Computed properties of Fr5CuO2Te (P4/mmm)

Fr5CuO2Te was derived from Fr5CuO2Po (P4/mmm; itself a constructed crystal) by replacing Po by Te.

We optimised the atoms and lattice with plane-wave r2SCAN in our DFT code, keeping the symmetry. We then ran the hybrid HSE06 (VASP) on the result. For comparison we relaxed it with PBEsol (our DFT code) and LDA+U (VASP; U = 5.2 eV on Cu d).

Computing times, on virtual CPUs of a shared Intel Xeon server
Method | k-points | One run
r2SCAN (our DFT code) | 4×4×3 | 2.5 min on 1 CPU
r2SCAN (VASP) | 4×4×3 | not given
PBEsol (our DFT code) | 4×4×3 | 1.8 min on 1 CPU
LDA+U (VASP) | 4×4×3 | not given
r2SCAN+D3(BJ)-ATM (our DFT code) | 4×4×3 | 74 s on 1 CPU
N12-SX (VASP) | 2×2×2 | not given
HSE06 (VASP) | 2×2×2 | not given
One run is the wall time to compute the 9-atom cell from scratch, at fixed geometry with those k-points, plus any analysis of its bands, orbitals and charges, which differs between methods.

Spin-orbit coupling is left out of the properties listed below, though the crystal holds Te.

The crystal is tetragonal (P4/mmm). Its primitive cell in extended XYZ format, in Å:
9
Lattice="4.3245 0 4.3245 4.3245 0 -4.3245 0 9.687 0" pbc="T T T"
O 0 3.054 0
O 0 6.633 0
Cu 0 4.843 0
Te 4.324 0 0
Fr 0 0 0
Fr 2.162 2.673 -2.162
Fr 2.162 7.014 -2.162
Fr 2.162 2.673 2.162
Fr 2.162 7.014 2.162

Property | Method and value
Band gap (eV) | r2SCAN gives 0.52, HSE06 gives 1.46, PBEsol gives 0.29, LDA+U gives 0.46
Formation energy (eV/atom) | r2SCAN gives −1.115, PBEsol gives −0.971
Volume per atom (Å³) | r2SCAN gives 40.26, PBEsol gives 38.31, LDA+U gives 36.30
Bulk modulus (GPa) | PBEsol gives 20
Harmonic-mean electron mass (m_e) | r2SCAN gives 0.404
Shear modulus (GPa) | PBEsol gives 7
Debye temperature from elasticity (K) | PBEsol gives 101
Highest TO phonon at Γ (cm⁻¹) | r2SCAN gives 605, PBEsol gives 603

In r2SCAN the gap is nearly direct; the valence edge is mainly O p and Cu d. The machine-learned potential PET-MAD-S 1.6+D3(BJ) has no result, as it shrinks the cell's volume by over 3%, and such a cell with this element isn't given.

At 0 K, r2SCAN finds no imaginary vibration at the zone centre.